Relaxed structures from a DFT study of these cases:
- bulk polar (Pca21) Hf0.5Zr0.5O2; ordered alloy, stress-free
- bulk bcc Ta; stress-free
- a shorted capacitor of polar (Pca21) Hf0.5Zr0.5O2 (001) between Ta(110) electrodes; 8 cation planes thick, ordered alloy, bcc Ta strained to fit the film, abrupt single-domain model

They can include metastable forms, forms that only their symmetry keeps from distorting, and reference structures, such as a clean host or a free molecule. Many lattices were held, and may come from another functional. Learned potentials proposed many of the starting structures, and made any amorphous part.

A periodic stack of film and electrode (24 Hf, 96 O, 55 Ta and 24 Zr atoms), relaxed in r2SCAN+rVV10 with its third lattice vector free:
199
Lattice="5.2453 0 0 0.0046 15.1053 0 0.4641 0.4957 32.7429" pbc="T T T"
Hf 5.068 15.098 0.094
O 0.731 6.637 0.64
O 3.446 10.999 0.637
O 3.434 5.998 0.713
O 0.828 11.684 0.697
O 3.386 0.97 0.798
O 0.781 1.624 0.803
O 4.003 3.556 1.12
O 1.355 4.086 1.125
O 4.05 8.619 1.06
O 1.405 14.101 1.097
O 1.402 9.052 1.175
O 4.056 13.632 1.215
Hf 0.156 7.66 2.439
Hf 0.153 2.656 2.494
Zr 2.786 4.992 2.468
Zr 2.797 10.025 2.461
Hf 0.198 12.695 2.487
Zr 2.785 15.072 2.524
O 1.916 6.704 3.123
O 4.553 0.951 3.219
O 1.908 1.666 3.211
O 4.552 5.986 3.189
O 4.581 11.007 3.16
O 1.96 11.727 3.162
O 3.847 3.618 3.706
O 1.21 4.023 3.712
O 3.854 8.645 3.667
O 1.208 9.037 3.702
O 3.87 13.678 3.741
O 1.216 14.075 3.713
Zr 2.449 2.63 5.027
Hf 5.07 4.978 5.004
Zr 2.451 7.664 4.99
Hf 5.089 10.004 4.992
Zr 2.469 12.699 5.028
Hf 5.079 15.042 5.024
O 3.311 0.901 5.682
O 0.681 1.645 5.709
O 3.304 5.941 5.654
O 0.687 6.683 5.678
O 3.32 10.97 5.652
O 0.687 11.713 5.684
O 4.03 8.628 6.229
O 1.387 9.046 6.24
O 4.024 3.599 6.253
O 1.374 4.015 6.253
O 4.03 13.663 6.275
O 1.386 14.079 6.263
Hf 0.168 2.641 7.537
Zr 2.789 4.984 7.535
Hf 0.174 7.681 7.519
Zr 2.798 10.021 7.53
Hf 0.183 12.714 7.543
Zr 2.801 15.051 7.556
O 4.571 0.924 8.217
O 1.944 1.683 8.179
O 4.571 5.966 8.193
O 1.942 6.719 8.17
O 4.579 10.995 8.196
O 1.955 11.753 8.177
O 3.868 3.605 8.783
O 1.226 4.019 8.781
O 3.877 8.64 8.772
O 1.23 9.057 8.775
O 3.884 13.667 8.804
O 1.237 14.089 8.806
Hf 5.075 4.968 10.046
Zr 2.454 2.622 10.063
Zr 2.46 7.672 10.05
Hf 5.084 10.014 10.051
Zr 2.459 12.709 10.085
Hf 5.076 15.032 10.077
O 3.293 0.881 10.697
O 0.662 1.665 10.699
O 3.302 5.931 10.688
O 0.675 6.695 10.703
O 3.304 10.961 10.684
O 0.675 11.739 10.715
O 4.02 3.594 11.309
O 1.37 4.015 11.304
O 4.022 8.633 11.308
O 1.385 9.055 11.302
O 4.019 13.655 11.341
O 1.373 14.093 11.351
Hf 0.184 7.68 12.548
Hf 5.42 2.622 12.568
Zr 2.796 4.963 12.569
Zr 2.811 10.035 12.585
Hf 0.199 12.72 12.602
Zr 2.819 15.053 12.62
O 1.982 1.721 13.144
O 4.621 0.867 13.187
O 4.581 5.954 13.213
O 1.953 6.72 13.18
O 4.633 10.948 13.179
O 1.995 11.792 13.177
O 3.877 3.577 13.834
O 1.232 4.025 13.833
O 1.258 9.049 13.824
O 3.915 8.613 13.854
O 3.925 13.636 13.877
O 1.274 14.104 13.918
Zr 2.479 7.622 15.05
Zr 2.41 2.639 15.091
Hf 5.036 4.955 15.067
Hf 5.095 9.994 15.065
Zr 2.466 12.724 15.141
Hf 5.06 15.026 15.135
O 3.236 0.858 15.548
O 0.621 1.704 15.587
O 3.306 10.924 15.571
O 0.666 11.759 15.644
O 3.264 5.891 15.656
O 0.677 6.653 15.748
O 1.398 8.94 16.345
O 3.954 3.577 16.38
O 1.246 4.075 16.394
O 3.958 13.724 16.421
O 4.009 8.669 16.464
O 1.313 14.03 16.555
Hf 5.381 2.624 17.528
Hf 5.441 7.648 17.529
Zr 2.772 4.803 17.647
Zr 2.742 10.031 17.56
Hf 5.313 12.62 17.589
Zr 2.757 15.176 17.592
O 2.135 2.049 17.823
O 4.757 0.727 17.882
O 0.775 10.75 18.003
O 3.37 11.914 18.018
O 4.169 6.215 18.132
O 1.538 6.35 18.666
Ta 4.942 0.718 19.93
Ta 2.15 2.273 19.898
Ta 0.743 10.469 20.002
Ta 3.17 11.981 20.02
Ta 4.049 6.375 20.16
Ta 4.554 3.522 20.333
Ta 1.628 4.97 20.329
Ta 1.254 7.75 20.292
Ta 3.585 9.167 20.4
Ta 0.34 13.16 20.538
Ta 2.529 14.701 20.503
Ta 3.571 1.561 22.571
Ta 0.733 2.934 22.638
Ta 4.526 11.174 22.615
Ta 3.121 4.286 22.66
Ta 5.485 5.67 22.657
Ta 2.662 7.055 22.654
Ta 5.035 8.436 22.667
Ta 2.147 9.799 22.672
Ta 4.034 13.924 22.745
Ta 1.133 15.294 22.732
Ta 1.708 12.544 22.759
Ta 4.55 3.622 25.049
Ta 1.232 7.732 25.046
Ta 3.595 9.109 25.021
Ta 4.993 0.888 25.099
Ta 2.156 2.252 25.055
Ta 1.7 4.997 25.055
Ta 4.087 6.373 25.083
Ta 0.7 10.486 25.057
Ta 3.08 11.85 25.113
Ta 5.46 13.241 25.121
Ta 2.601 14.607 25.117
Ta 3.586 1.57 27.434
Ta 0.755 2.954 27.427
Ta 5.024 8.422 27.45
Ta 2.121 9.786 27.415
Ta 3.162 4.337 27.472
Ta 5.555 5.71 27.496
Ta 2.671 7.071 27.475
Ta 4.47 11.145 27.462
Ta 1.584 12.524 27.499
Ta 3.999 13.889 27.526
Ta 1.18 15.281 27.477
Ta 4.935 0.863 29.787
Ta 2.169 2.263 29.772
Ta 4.701 3.705 29.821
Ta 0.631 10.443 29.811
Ta 2.989 11.841 29.839
Ta 1.873 5.109 29.873
Ta 4.145 6.494 29.864
Ta 1.218 7.739 29.882
Ta 3.549 9.143 29.866
Ta 2.513 14.533 29.899
Ta 5.361 13.14 29.99
O 3.906 2.234 31.096
O 1.414 0.869 31.154
O 1.205 3.717 31.326
O 3.767 4.857 31.345
O 1.788 9.361 31.305
O 4.273 14.609 31.364
Hf 5.506 5.489 32.628
Zr 2.899 3.122 32.727
Zr 2.915 8.096 32.726
Hf 5.624 10.547 32.729
Zr 3.016 13.167 32.702
